Relaxed structures from a DFT study of an adatom of Ni on free-standing monolayer GaSe

They can include metastable forms and reference structures, such as a clean host or a free molecule. Learned potentials proposed many of the starting structures, and made any amorphous part.

A slab (Ga72NiSe72, charge -2), relaxed in r2SCAN+rVV10:
145
Lattice="22.5035 0 0 -11.2517 19.4886 0 0 0 21" pbc="T T F"
Se 18.701 2.115 7.79
Se -1.864 5.482 7.811
Se 3.774 2.141 7.914
Se -0.021 2.161 7.907
Se 7.5 2.161 7.912
Se 11.256 2.158 7.879
Se 15.01 2.164 7.915
Se 5.607 5.389 7.928
Se 9.366 5.405 7.892
Se 13.125 5.41 7.869
Se 16.89 5.404 7.902
Se 3.743 8.644 7.92
Se 7.491 8.648 7.895
Se -3.749 8.688 7.88
Se 0.007 8.654 7.921
Se 11.246 8.657 7.877
Se 15.004 8.662 7.865
Se -5.624 11.924 7.867
Se -1.865 11.919 7.885
Se 1.884 11.907 7.899
Se 5.628 11.902 7.898
Se 9.375 11.904 7.89
Se 13.125 11.914 7.878
Se -7.497 15.17 7.876
Se -3.742 15.166 7.884
Se 0.014 15.162 7.895
Se 3.762 15.157 7.894
Se 7.516 15.16 7.909
Se 11.246 15.168 7.903
Se -5.627 18.41 7.921
Se -1.869 18.409 7.901
Se 1.891 18.406 7.895
Se 5.654 18.403 7.947
Se 1.852 5.389 7.953
Se -9.382 18.432 7.986
Se 9.394 18.429 8.001
Ga 13.125 3.247 9.043
Ga 20.531 3.282 9.003
Ga -3.714 6.501 9.029
Ga 11.249 6.485 9.034
Ga 15.007 6.491 9.029
Ga -1.863 9.748 9.05
Ga 9.368 9.734 9.042
Ga 13.129 9.742 9.027
Ga -5.625 9.757 9.027
Ga -7.498 13.009 9.03
Ga -3.746 13 9.035
Ga 11.251 13 9.045
Ga -1.868 16.244 9.05
Ga 3.765 0.016 9.146
Ga 7.5 -0.001 9.076
Ga 11.264 0 9.052
Ga 18.765 0.054 9.132
Ga 5.613 3.22 9.12
Ga 9.38 3.233 9.053
Ga 16.933 3.219 9.053
Ga -0.021 6.454 9.122
Ga 3.719 6.463 9.09
Ga 7.48 6.476 9.061
Ga 1.868 9.737 9.071
Ga 5.616 9.731 9.06
Ga 0.009 12.994 9.05
Ga 3.755 12.994 9.054
Ga 7.503 12.992 9.055
Ga -9.371 16.243 9.068
Ga -5.623 16.245 9.055
Ga 1.891 16.244 9.055
Ga 5.637 16.231 9.074
Ga 9.383 16.252 9.096
Ga 3.765 19.486 9.074
Ga 0.006 0.078 9.178
Ga 1.89 3.185 9.165
Ga -1.361 3.595 11.309
Ga 1.095 3.514 11.428
Ga 7.502 0 11.51
Ga 11.272 0 11.485
Ga 15.038 0.001 11.503
Ga 9.388 3.226 11.482
Ga 13.138 3.245 11.468
Ga 16.986 3.219 11.492
Ga -3.737 6.521 11.464
Ga 3.718 6.457 11.52
Ga 7.476 6.469 11.491
Ga 11.25 6.484 11.465
Ga 15.005 6.492 11.457
Ga 5.615 9.731 11.49
Ga 9.369 9.73 11.472
Ga 13.13 9.738 11.457
Ga -5.629 9.763 11.455
Ga -1.876 9.775 11.482
Ga 1.874 9.758 11.502
Ga -7.49 12.998 11.461
Ga -3.748 13.007 11.465
Ga 0.009 13 11.482
Ga 3.757 13.001 11.485
Ga 7.501 12.983 11.486
Ga 11.255 12.989 11.477
Ga -9.344 16.222 11.49
Ga -5.615 16.249 11.486
Ga -1.864 16.244 11.48
Ga 1.894 16.248 11.488
Ga 5.637 16.237 11.5
Ga 9.384 16.224 11.525
Ga 0.004 0.08 11.629
Ga 3.76 0.088 11.584
Ga 18.831 0.116 11.577
Ga 5.564 3.173 11.556
Ga -0.034 6.547 11.566
Ni 20.721 1.675 12.543
Se 11.276 2.164 12.64
Se 15.011 2.189 12.608
Se 9.382 5.406 12.628
Se 13.128 5.417 12.622
Se 16.876 5.429 12.597
Se -3.772 8.705 12.617
Se 7.502 8.651 12.637
Se 11.256 8.655 12.618
Se 15.003 8.664 12.613
Se -5.624 11.917 12.621
Se -1.881 11.943 12.634
Se 1.886 11.933 12.647
Se 5.626 11.902 12.642
Se 9.381 11.891 12.632
Se 13.138 11.898 12.615
Se -7.471 15.126 12.644
Se -3.735 15.156 12.633
Se 0.013 15.165 12.637
Se -9.342 18.331 12.648
Se -1.849 18.4 12.64
Se 1.892 18.407 12.646
Se 5.649 18.384 12.633
Se 3.796 2.161 12.743
Se 7.549 2.161 12.656
Se 5.624 5.398 12.658
Se -1.936 5.537 12.725
Se 1.847 5.482 12.723
Se 3.75 8.665 12.651
Se -0.011 8.766 12.684
Se 7.498 15.125 12.662
Se 11.274 15.126 12.653
Se 3.755 15.153 12.652
Se -5.596 18.376 12.663
Se 9.375 18.334 12.75
Se 18.548 2.11 12.969
Se 0.366 1.907 13.21

A slab (Ga72NiSe72), relaxed in r2SCAN+rVV10:
145
Lattice="22.5035 0 0 -11.2517 19.4886 0 0 0 21" pbc="T T F"
Se 7.501 2.162 8.038
Se 11.252 2.162 8.037
Se -1.876 5.421 8.036
Se 5.624 5.412 8.035
Se 9.377 5.412 8.033
Se 13.129 5.412 8.037
Se 3.749 8.663 8.037
Se 7.5 8.662 8.033
Se 11.253 8.662 8.034
Se 15.004 8.662 8.039
Se -5.625 11.91 8.047
Se -1.876 11.91 8.049
Se 1.874 11.911 8.045
Se 5.624 11.912 8.037
Se 9.377 11.912 8.036
Se 13.13 11.911 8.039
Se -0.001 15.158 8.049
Se -9.369 18.401 8.034
Se -1.875 18.404 8.046
Se 5.619 18.402 8.04
Se -0.018 2.154 8.088
Se 3.75 2.159 8.052
Se 15.003 2.16 8.054
Se 18.769 2.156 8.085
Se 1.87 5.416 8.05
Se 16.883 5.414 8.056
Se -3.751 8.66 8.054
Se 0 8.66 8.053
Se -7.502 15.158 8.056
Se -3.751 15.157 8.05
Se 3.752 15.159 8.053
Se 7.496 15.162 8.053
Se 11.257 15.161 8.055
Se -5.627 18.406 8.055
Se 1.877 18.406 8.054
Se 9.377 18.426 8.087
Ga 7.503 0.001 9.206
Ga 11.25 0.001 9.206
Ga 1.871 3.246 9.194
Ga 5.63 3.249 9.201
Ga 9.377 3.247 9.195
Ga 13.122 3.249 9.203
Ga 16.881 3.245 9.2
Ga -1.877 3.278 9.242
Ga -3.742 6.495 9.218
Ga -0.008 6.495 9.214
Ga 3.754 6.5 9.2
Ga 7.501 6.496 9.192
Ga 11.252 6.496 9.193
Ga 14.998 6.499 9.204
Ga -5.628 9.745 9.206
Ga -1.876 9.746 9.211
Ga 1.878 9.745 9.205
Ga 5.626 9.745 9.195
Ga 9.377 9.744 9.193
Ga 13.127 9.744 9.197
Ga -7.501 12.989 9.207
Ga -3.751 12.992 9.21
Ga 0 12.992 9.209
Ga 3.751 12.99 9.205
Ga 7.501 12.988 9.202
Ga 11.253 12.987 9.203
Ga -9.373 16.249 9.216
Ga -5.624 16.239 9.213
Ga -1.876 16.24 9.21
Ga 1.874 16.239 9.211
Ga 5.622 16.247 9.218
Ga 9.376 16.246 9.197
Ga -11.224 19.472 9.243
Ga -7.508 19.48 9.216
Ga 3.754 19.482 9.218
Ga 7.476 19.476 9.24
Ga 7.504 0.002 11.638
Ga 11.248 0.001 11.638
Ga 9.377 3.248 11.628
Ga 1.891 3.258 11.618
Ga 5.636 3.251 11.633
Ga 13.117 3.251 11.634
Ga 16.865 3.253 11.623
Ga 0 6.496 11.65
Ga 3.759 6.505 11.632
Ga 7.502 6.497 11.625
Ga 11.25 6.497 11.625
Ga 14.995 6.502 11.635
Ga -5.629 9.746 11.638
Ga -1.875 9.747 11.642
Ga 1.879 9.747 11.637
Ga 5.626 9.744 11.628
Ga 9.376 9.743 11.625
Ga 13.127 9.743 11.63
Ga -3.75 12.992 11.642
Ga -0.001 12.992 11.641
Ga 3.751 12.989 11.637
Ga 7.498 12.982 11.633
Ga 11.254 12.981 11.634
Ga 15.003 12.988 11.639
Ga -5.624 16.239 11.644
Ga -1.876 16.24 11.642
Ga 1.872 16.239 11.642
Ga 9.377 16.224 11.62
Ga 3.748 0 11.652
Ga 15.001 0 11.653
Ga -1.876 3.304 11.679
Ga -3.75 6.495 11.653
Ga -9.377 16.241 11.652
Ga 5.625 16.242 11.653
Ga -11.201 19.459 11.681
Ga 7.456 19.457 11.677
Ni 20.643 1.079 12.497
Se 3.763 2.175 12.792
Se 7.507 2.168 12.795
Se 11.247 2.168 12.796
Se 14.989 2.174 12.794
Se -1.875 5.439 12.845
Se 1.89 5.421 12.791
Se 5.632 5.417 12.79
Se 9.376 5.415 12.785
Se 13.12 5.417 12.792
Se 16.864 5.419 12.794
Se -3.754 8.667 12.8
Se 0.004 8.667 12.799
Se 3.756 8.666 12.795
Se 7.502 8.661 12.785
Se 11.25 8.661 12.786
Se 14.998 8.664 12.797
Se -5.626 11.909 12.801
Se -1.875 11.911 12.803
Se 1.876 11.91 12.799
Se 5.625 11.904 12.795
Se 9.376 11.902 12.792
Se 13.128 11.903 12.797
Se 7.502 15.142 12.791
Se 11.25 15.142 12.794
Se -7.499 15.152 12.801
Se -3.75 15.157 12.804
Se -0.002 15.157 12.803
Se 3.747 15.152 12.8
Se -9.356 18.393 12.849
Se -5.621 18.407 12.8
Se -1.876 18.406 12.8
Se 1.867 18.405 12.8
Se 5.603 18.395 12.844
Se 0.11 2.237 12.962
Se 18.648 2.223 12.961
Se 9.363 18.278 12.967

A slab (Ga72NiSe72), relaxed in HSE06:
145
Lattice="22.6561 0 0 -11.328 19.6207 0 0 0 21" pbc="T T F"
Se 7.552 2.178 8.039
Se 11.328 2.177 8.039
Se 5.663 5.449 8.036
Se 9.44 5.449 8.035
Se 13.218 5.449 8.036
Se -1.888 5.453 8.046
Se 3.774 8.722 8.039
Se 7.551 8.721 8.035
Se 11.329 8.721 8.035
Se 15.107 8.721 8.039
Se -5.662 11.991 8.047
Se -1.888 11.99 8.05
Se 1.887 11.991 8.047
Se 5.662 11.992 8.04
Se 9.44 11.993 8.036
Se 13.219 11.992 8.039
Se -3.776 15.261 8.049
Se -9.436 18.528 8.041
Se -1.888 18.529 8.047
Se 5.662 18.53 8.048
Se -0.019 2.169 8.093
Se 3.777 2.173 8.05
Se 15.104 2.173 8.051
Se 18.899 2.169 8.092
Se 1.883 5.454 8.05
Se 16.998 5.453 8.051
Se -3.775 8.718 8.055
Se -0.001 8.718 8.055
Se -7.553 15.262 8.055
Se 0.001 15.261 8.05
Se 3.778 15.263 8.055
Se 7.546 15.264 8.051
Se 11.334 15.264 8.05
Se -5.666 18.531 8.055
Se 1.89 18.531 8.055
Se 9.441 18.552 8.093
Ga 7.554 0.001 9.2
Ga 11.327 0.001 9.2
Ga -1.889 3.297 9.248
Ga 1.886 3.269 9.185
Ga 5.668 3.272 9.194
Ga 9.44 3.27 9.19
Ga 13.213 3.272 9.194
Ga 16.995 3.268 9.186
Ga -3.769 6.539 9.211
Ga -0.007 6.539 9.211
Ga 3.78 6.543 9.194
Ga 7.552 6.54 9.187
Ga 11.328 6.54 9.187
Ga 15.101 6.542 9.194
Ga -5.665 9.811 9.199
Ga -1.888 9.812 9.205
Ga 1.89 9.811 9.2
Ga 5.664 9.811 9.191
Ga 9.44 9.811 9.187
Ga 13.217 9.81 9.19
Ga -7.552 13.078 9.2
Ga -3.776 13.081 9.202
Ga 0 13.081 9.202
Ga 3.777 13.079 9.2
Ga 7.552 13.077 9.195
Ga 11.329 13.076 9.194
Ga -5.662 16.35 9.205
Ga -9.437 16.358 9.21
Ga -1.888 16.351 9.202
Ga 1.887 16.35 9.206
Ga 5.662 16.357 9.212
Ga 9.44 16.353 9.186
Ga -11.302 19.606 9.245
Ga -7.557 19.615 9.21
Ga 3.78 19.616 9.212
Ga 7.53 19.608 9.248
Ga 1.906 3.281 11.632
Ga 5.675 3.273 11.65
Ga 9.441 3.271 11.647
Ga 13.206 3.273 11.65
Ga 16.976 3.279 11.633
Ga 3.784 6.548 11.65
Ga 7.554 6.541 11.643
Ga 11.327 6.541 11.643
Ga 15.097 6.547 11.65
Ga 5.665 9.81 11.647
Ga 9.44 9.809 11.643
Ga 13.216 9.809 11.647
Ga 11.331 13.07 11.65
Ga 9.441 16.331 11.633
Ga 3.775 0 11.67
Ga 7.555 0.002 11.655
Ga 11.325 0.002 11.655
Ga 15.102 0 11.671
Ga -1.888 3.325 11.71
Ga -3.776 6.541 11.671
Ga 0 6.54 11.671
Ga -5.667 9.812 11.655
Ga -1.888 9.812 11.661
Ga 1.891 9.812 11.656
Ga -7.552 13.077 11.655
Ga -3.776 13.081 11.659
Ga 0 13.081 11.659
Ga 3.776 13.077 11.656
Ga 7.55 13.07 11.65
Ga -5.662 16.35 11.661
Ga 1.887 16.35 11.661
Ga -9.44 16.351 11.67
Ga -1.888 16.351 11.659
Ga 5.664 16.351 11.672
Ga -11.278 19.592 11.709
Ga 7.506 19.592 11.71
Ni 20.78 1.087 12.534
Se 3.789 2.19 12.802
Se 7.558 2.183 12.806
Se 11.323 2.183 12.806
Se 15.092 2.19 12.803
Se 1.904 5.457 12.802
Se 5.671 5.454 12.801
Se 9.44 5.452 12.797
Se 13.21 5.454 12.801
Se 16.978 5.455 12.802
Se -3.78 8.727 12.812
Se 0.004 8.726 12.812
Se 3.782 8.724 12.806
Se 7.554 8.719 12.797
Se 11.327 8.719 12.797
Se 15.1 8.723 12.806
Se -5.664 11.99 12.81
Se -1.888 11.992 12.813
Se 1.889 11.99 12.81
Se 5.664 11.984 12.806
Se 9.44 11.983 12.801
Se 13.217 11.984 12.806
Se 7.555 15.245 12.803
Se 11.327 15.245 12.802
Se -7.549 15.255 12.811
Se -3.775 15.26 12.813
Se -0.002 15.26 12.813
Se 3.773 15.254 12.813
Se -5.658 18.532 12.811
Se -1.889 18.531 12.81
Se 1.88 18.531 12.813
Se -1.889 5.48 12.86
Se -9.416 18.516 12.862
Se 5.638 18.518 12.86
Se 18.773 2.24 12.962
Se 0.111 2.251 12.965
Se 9.431 18.402 12.965

A slab (Ga72NiSe72, charge +2), relaxed in HSE06:
145
Lattice="22.6561 0 0 -11.328 19.6207 0 0 0 21" pbc="T T F"
Se -0.012 2.271 7.578
Se -9.367 18.474 7.578
Se 7.557 2.178 7.747
Se 15.084 2.182 7.74
Se 18.851 2.2 7.717
Se 9.435 5.447 7.747
Se 13.206 5.449 7.738
Se -1.899 5.482 7.716
Se 5.665 5.455 7.747
Se 16.979 5.463 7.724
Se -3.776 8.73 7.736
Se 0.004 8.736 7.741
Se 11.322 8.712 7.738
Se 15.102 8.719 7.733
Se -5.655 11.985 7.736
Se -1.88 11.995 7.747
Se 9.432 11.972 7.741
Se 13.221 11.973 7.724
Se -7.53 15.235 7.716
Se 11.331 15.226 7.719
Se -3.76 15.256 7.741
Se 9.409 18.513 7.691
Se 3.78 2.182 7.772
Se 11.321 2.177 7.751
Se 1.893 5.475 7.753
Se 3.779 8.727 7.756
Se 7.546 8.715 7.751
Se 1.895 11.996 7.759
Se 5.663 11.988 7.759
Se 7.545 15.247 7.771
Se 0.008 15.263 7.758
Se 3.776 15.26 7.76
Se -5.64 18.523 7.753
Se -1.881 18.529 7.756
Se 1.886 18.531 7.759
Se 5.648 18.531 7.77
Ga 0.065 0.037 8.517
Ga 18.867 0.025 8.835
Ga -1.906 3.301 8.816
Ga 1.859 3.284 8.827
Ga -9.422 16.32 8.816
Ga 9.455 16.328 8.836
Ga -7.555 19.588 8.827
Ga 7.577 0.006 8.908
Ga 11.328 0.005 8.915
Ga 15.076 0.018 8.913
Ga 5.697 3.289 8.898
Ga 9.445 3.276 8.907
Ga 13.197 3.28 8.902
Ga 16.948 3.301 8.88
Ga 7.56 6.541 8.907
Ga 11.323 6.537 8.9
Ga 15.086 6.546 8.89
Ga -0.013 6.568 8.886
Ga 3.794 6.558 8.908
Ga 18.857 6.56 8.884
Ga -1.89 9.819 8.9
Ga 1.89 9.819 8.911
Ga 5.669 9.808 8.916
Ga 9.44 9.789 8.902
Ga 13.213 9.792 8.89
Ga 16.987 9.808 8.893
Ga 7.554 13.047 8.914
Ga 11.333 13.027 8.881
Ga -3.77 13.074 8.9
Ga 0.004 13.082 8.913
Ga 3.777 13.078 8.92
Ga 15.11 13.051 8.885
Ga -5.646 16.325 8.886
Ga -1.88 16.348 8.911
Ga 5.649 16.342 8.912
Ga 1.886 16.353 8.92
Ga 0.156 0.089 10.929
Ga 3.843 0.034 11.302
Ga 18.781 0.114 11.313
Ga 1.951 3.311 11.302
Ga 16.919 3.323 11.338
Ga 20.667 3.334 11.277
Ga -0.013 6.56 11.34
Ga 15.083 6.551 11.349
Ga 18.853 6.564 11.343
Ga 13.215 9.786 11.349
Ga 11.337 12.991 11.339
Ga 15.111 13.045 11.343
Ga 9.489 16.208 11.314
Ga 13.222 16.232 11.277
Ga -5.653 16.33 11.34
Ga 7.577 0.01 11.366
Ga 11.328 0.007 11.374
Ga 15.075 0.024 11.371
Ga 5.721 3.303 11.355
Ga 9.449 3.278 11.366
Ga 13.193 3.284 11.361
Ga 7.563 6.544 11.367
Ga 11.324 6.538 11.359
Ga 3.797 6.557 11.366
Ga -1.89 9.816 11.357
Ga 1.888 9.816 11.368
Ga 5.67 9.807 11.374
Ga 9.441 9.783 11.361
Ga 16.987 9.807 11.351
Ga 7.558 13.043 11.372
Ga -3.772 13.075 11.357
Ga 0.003 13.082 11.37
Ga 3.78 13.081 11.377
Ga -1.883 16.348 11.368
Ga 1.89 16.354 11.377
Ga 5.664 16.351 11.367
Se 9.584 18.614 12.195
Se -0.077 2.129 12.409
Se -9.521 18.49 12.409
Se 3.773 2.178 12.466
Se 7.555 2.18 12.53
Se 11.323 2.184 12.529
Se 15.089 2.197 12.523
Se 18.846 2.233 12.49
Se -1.901 5.449 12.489
Se 1.872 5.432 12.492
Se 9.44 5.45 12.525
Se 5.665 5.452 12.53
Se 13.211 5.455 12.518
Se 16.977 5.471 12.512
Se -3.779 8.723 12.512
Se -0.003 8.715 12.517
Se 3.773 8.719 12.531
Se 7.553 8.714 12.53
Se 11.33 8.713 12.518
Se 15.102 8.719 12.512
Se -5.663 11.986 12.512
Se -1.888 11.99 12.52
Se 1.892 11.992 12.529
Se 5.67 11.991 12.537
Se 9.448 11.969 12.524
Se 13.226 11.967 12.512
Se -7.559 15.25 12.489
Se 11.357 15.205 12.49
Se -3.782 15.26 12.517
Se 0.004 15.262 12.529
Se 3.793 15.27 12.533
Se 7.584 15.273 12.505
Se -5.687 18.526 12.492
Se -1.89 18.528 12.53
Se 1.891 18.535 12.537
Se 5.69 18.552 12.505
Ni 11.271 19.588 13.422

A slab (Ga72NiSe72, charge +1, net moment 1 μB), relaxed in HSE06:
145
Lattice="22.6561 0 0 -11.328 19.6207 0 0 0 21" pbc="T T F"
Se 0 2.228 7.575
Se 3.79 2.189 7.613
Se 7.559 2.182 7.629
Se 11.328 2.181 7.629
Se 15.096 2.182 7.628
Se 18.865 2.188 7.614
Se -1.894 5.457 7.634
Se 1.892 5.457 7.635
Se 5.669 5.456 7.632
Se 9.442 5.453 7.63
Se 13.213 5.453 7.63
Se 16.986 5.456 7.632
Se -3.778 8.721 7.636
Se 0 8.719 7.636
Se 3.777 8.721 7.636
Se 7.552 8.722 7.634
Se 11.327 8.722 7.632
Se 15.103 8.722 7.634
Se -5.663 11.987 7.636
Se -1.888 11.987 7.637
Se 1.887 11.987 7.637
Se 5.662 11.987 7.635
Se 9.438 11.987 7.633
Se 13.217 11.988 7.634
Se -7.545 15.251 7.63
Se -3.773 15.257 7.633
Se 0 15.257 7.635
Se 3.772 15.257 7.633
Se 7.544 15.251 7.631
Se 11.328 15.251 7.62
Se -9.393 18.507 7.566
Se -5.649 18.528 7.626
Se -1.884 18.529 7.63
Se 1.883 18.529 7.63
Se 5.648 18.528 7.626
Se 9.391 18.506 7.564
Ga 11.327 19.614 8.543
Ga 3.798 0.009 8.749
Ga 18.858 0.009 8.749
Ga 7.567 0.004 8.783
Ga 11.327 0.003 8.785
Ga 15.087 0.005 8.783
Ga 1.905 3.275 8.757
Ga 5.682 3.28 8.779
Ga 9.447 3.276 8.784
Ga 13.208 3.276 8.784
Ga 16.973 3.28 8.779
Ga 20.751 3.276 8.757
Ga -0.001 6.546 8.786
Ga 3.787 6.547 8.789
Ga 7.56 6.545 8.787
Ga 11.327 6.542 8.787
Ga 15.095 6.545 8.787
Ga 18.868 6.547 8.789
Ga -1.889 9.81 8.792
Ga 1.888 9.81 8.791
Ga 5.665 9.808 8.791
Ga 9.441 9.805 8.789
Ga 13.214 9.805 8.789
Ga 16.989 9.808 8.791
Ga -3.774 13.077 8.79
Ga 0 13.078 8.791
Ga 3.773 13.077 8.79
Ga 7.548 13.067 8.789
Ga 11.327 13.065 8.783
Ga 15.107 13.068 8.789
Ga -5.655 16.346 8.781
Ga -1.885 16.35 8.787
Ga 1.884 16.35 8.787
Ga 5.654 16.346 8.781
Ga 9.436 16.337 8.753
Ga 13.22 16.337 8.753
Ga 11.326 19.596 10.966
Ga 3.852 0.049 11.21
Ga 7.573 0.006 11.24
Ga 11.328 0.003 11.243
Ga 15.081 0.006 11.24
Ga 18.804 0.048 11.21
Ga 1.969 3.287 11.219
Ga 5.702 3.29 11.238
Ga 9.45 3.278 11.241
Ga 13.205 3.278 11.241
Ga 16.953 3.291 11.238
Ga 20.687 3.288 11.219
Ga -0.001 6.539 11.24
Ga 3.789 6.548 11.246
Ga 7.562 6.547 11.244
Ga 11.327 6.543 11.244
Ga 15.092 6.547 11.244
Ga 18.866 6.548 11.246
Ga -1.889 9.808 11.248
Ga 1.888 9.808 11.248
Ga 5.666 9.808 11.248
Ga 9.44 9.803 11.246
Ga 13.215 9.803 11.246
Ga 16.989 9.808 11.248
Ga 11.327 13.047 11.242
Ga -3.774 13.077 11.247
Ga 0 13.078 11.247
Ga 3.773 13.077 11.247
Ga 7.548 13.066 11.245
Ga 15.107 13.066 11.246
Ga -5.656 16.348 11.236
Ga -1.885 16.35 11.244
Ga 1.885 16.35 11.244
Ga 5.655 16.348 11.236
Ga 9.448 16.284 11.215
Ga 13.208 16.282 11.215
Se -0.001 2.155 12.299
Se -9.435 18.552 12.298
Se 9.434 18.552 12.301
Se 3.805 2.188 12.405
Se 7.563 2.182 12.398
Se 11.328 2.181 12.4
Se 15.092 2.183 12.399
Se 18.85 2.188 12.404
Se -1.892 5.438 12.393
Se 1.891 5.438 12.393
Se 5.673 5.455 12.401
Se 9.443 5.452 12.401
Se 13.212 5.452 12.401
Se 16.982 5.455 12.402
Se -3.777 8.718 12.405
Se 0 8.71 12.402
Se 3.776 8.718 12.405
Se 7.553 8.721 12.404
Se 11.327 8.72 12.402
Se 15.102 8.721 12.404
Se -5.663 11.99 12.404
Se -1.888 11.987 12.403
Se 1.887 11.988 12.403
Se 5.663 11.99 12.404
Se 9.438 11.986 12.403
Se 13.217 11.986 12.403
Se 11.328 15.249 12.4
Se -7.555 15.264 12.393
Se -3.779 15.262 12.399
Se 0 15.259 12.401
Se 3.778 15.262 12.399
Se 7.555 15.264 12.392
Se -5.656 18.534 12.391
Se -1.884 18.53 12.401
Se 1.883 18.53 12.401
Se 5.655 18.535 12.391
Ni -11.327 19.618 13.436

A slab (Ga72NiSe72, charge +1, net moment 1 μB), relaxed in HSE06:
145
Lattice="22.6561 0 0 -11.328 19.6207 0 0 0 21" pbc="T T F"
Se 0.016 2.194 7.531
Se 18.861 2.194 7.53
Se -1.889 5.482 7.536
Se -9.411 18.515 7.53
Se 5.634 18.515 7.532
Se 9.439 18.516 7.534
Se 3.784 2.185 7.582
Se 7.554 2.183 7.583
Se 11.324 2.183 7.583
Se 15.094 2.185 7.582
Se 1.895 5.456 7.585
Se 5.668 5.454 7.587
Se 9.439 5.453 7.587
Se 13.211 5.454 7.587
Se 16.983 5.456 7.584
Se -3.78 8.727 7.579
Se 0.003 8.728 7.578
Se 3.779 8.722 7.585
Se 7.553 8.721 7.588
Se 11.326 8.721 7.588
Se 15.1 8.722 7.585
Se -5.666 11.99 7.582
Se -1.889 11.992 7.579
Se 1.888 11.99 7.582
Se 5.665 11.989 7.586
Se 9.439 11.987 7.589
Se 13.214 11.989 7.586
Se -7.548 15.254 7.578
Se -3.775 15.259 7.579
Se -0.003 15.259 7.579
Se 3.771 15.254 7.578
Se 7.552 15.254 7.588
Se 11.327 15.254 7.587
Se -5.655 18.53 7.577
Se -1.889 18.531 7.58
Se 1.878 18.53 7.577
Ga -1.89 3.293 8.633
Ga -11.304 19.614 8.626
Ga 7.527 19.616 8.626
Ga 7.557 0.002 8.735
Ga 11.322 0.002 8.735
Ga 1.893 3.273 8.71
Ga 5.676 3.277 8.739
Ga 9.439 3.275 8.739
Ga 13.202 3.277 8.739
Ga 16.983 3.274 8.712
Ga 3.787 6.548 8.741
Ga 7.556 6.544 8.743
Ga 11.323 6.544 8.743
Ga 15.091 6.548 8.741
Ga -3.778 6.55 8.72
Ga 0 6.55 8.719
Ga -1.889 9.816 8.732
Ga 1.891 9.814 8.737
Ga 5.667 9.809 8.741
Ga 9.439 9.806 8.744
Ga 13.212 9.809 8.741
Ga 16.987 9.814 8.737
Ga -7.551 13.076 8.737
Ga -3.776 13.08 8.735
Ga -0.001 13.081 8.735
Ga 3.774 13.076 8.737
Ga 7.551 13.068 8.742
Ga 11.328 13.068 8.742
Ga -9.431 16.347 8.718
Ga -5.659 16.348 8.731
Ga 1.882 16.348 8.731
Ga 5.653 16.347 8.719
Ga -1.889 16.35 8.734
Ga 9.439 16.352 8.708
Ga -7.542 19.617 8.717
Ga 3.765 19.618 8.717
Ga -1.889 3.325 11.079
Ga -11.268 19.594 11.069
Ga 7.494 19.595 11.07
Ga 7.557 0.001 11.192
Ga 11.322 0.001 11.192
Ga 1.986 3.321 11.177
Ga 5.688 3.279 11.196
Ga 9.439 3.275 11.196
Ga 13.191 3.278 11.197
Ga 16.896 3.319 11.18
Ga 7.557 6.544 11.2
Ga 11.322 6.544 11.2
Ga -3.781 6.551 11.177
Ga 0.004 6.551 11.177
Ga 3.794 6.556 11.198
Ga 15.085 6.555 11.198
Ga -5.668 9.814 11.194
Ga -1.889 9.814 11.188
Ga 1.891 9.814 11.194
Ga 5.667 9.809 11.199
Ga 9.439 9.804 11.202
Ga 13.212 9.809 11.199
Ga -7.551 13.076 11.194
Ga -3.776 13.08 11.192
Ga -0.002 13.08 11.192
Ga 3.773 13.076 11.194
Ga 7.547 13.056 11.2
Ga 11.331 13.056 11.2
Ga 9.44 16.23 11.175
Ga -9.429 16.344 11.175
Ga -5.659 16.348 11.187
Ga -1.889 16.35 11.191
Ga 1.882 16.348 11.187
Ga 5.652 16.344 11.176
Ga -7.538 19.618 11.175
Ga 3.761 19.619 11.175
Se -0.028 2.161 12.25
Se 9.44 18.578 12.234
Se 18.904 2.163 12.252
Se -1.888 5.438 12.321
Se -3.776 8.716 12.342
Se -0.001 8.716 12.343
Se -5.663 11.991 12.35
Se -1.889 11.989 12.347
Se 1.886 11.991 12.35
Se -7.554 15.264 12.342
Se -3.777 15.261 12.347
Se 0 15.261 12.347
Se 3.777 15.264 12.342
Se -9.449 18.538 12.321
Se -5.667 18.531 12.341
Se -1.889 18.529 12.349
Se 1.89 18.531 12.341
Se 5.672 18.538 12.32
Se 3.792 2.173 12.352
Se 7.557 2.178 12.355
Se 11.321 2.178 12.355
Se 15.086 2.173 12.352
Se 1.889 5.461 12.351
Se 5.667 5.452 12.357
Se 9.439 5.45 12.357
Se 13.211 5.452 12.356
Se 16.989 5.462 12.352
Se 3.776 8.725 12.356
Se 7.551 8.721 12.358
Se 11.327 8.721 12.358
Se 15.102 8.725 12.356
Se 5.659 11.989 12.357
Se 9.439 11.987 12.359
Se 13.219 11.989 12.357
Se 7.539 15.256 12.353
Se 11.34 15.256 12.354
Ni 20.768 1.091 13.47
